Relaxed surfaces of Ni4TaPb (P4/nmm)

Miller indices refer to the conventional cell with roughly a = 3.6 Å, c = 14.2 Å. A slab's termination, or an adsorbate's site, needn't be the most stable one. Unless it was free, the lattice is the bulk crystal's, which may come from another functional.

A (001) slab (8 Ni, 2 Pb and 2 Ta atoms), relaxed in RPBE:
12
Lattice="3.5933 0 0 0 3.5933 0 0 0 26.5272" pbc="T T F"
Pb 0 1.797 7.365
Ni 0 0 9.494
Ni 1.797 1.797 9.494
Ta 1.797 0 11.332
Ni 0 1.797 11.361
Ni 0 0 13.264
Ni 1.797 1.797 13.264
Ni 1.797 0 15.166
Ta 0 1.797 15.196
Ni 0 0 17.033
Ni 1.797 1.797 17.033
Pb 1.797 0 19.162

A (001) slab with H added as an adsorbate (1 H, 16 Ni, 4 Pb and 4 Ta atoms), relaxed in RPBE with the first 18 atoms held:
25
Lattice="3.5933 3.5933 0 -3.5933 3.5933 0 0 0 26.5272" pbc="T T F"
Pb 0 1.797 6.115
Pb 0 5.39 6.115
Ni 0 0 8.244
Ni -1.797 1.797 8.244
Ni 1.797 1.797 8.244
Ni 0 3.593 8.244
Ni 0 1.797 10.111
Ta -1.797 3.593 10.082
Ta 1.797 3.593 10.082
Ni 0 5.39 10.111
Ni 0 0 12.014
Ni -1.797 1.797 12.014
Ni 1.797 1.797 12.014
Ni 0 3.593 12.014
Ta 0 1.797 13.946
Ni -1.797 3.593 13.916
Ni 1.797 3.593 13.916
Ta 0 5.39 13.946
Ni 0 3.606 15.821
Ni -1.784 5.39 15.821
Ni 1.784 5.39 15.821
Ni 0 7.174 15.821
H 0 1.797 16.127
Pb -1.797 3.593 17.976
Pb 1.797 3.593 17.976
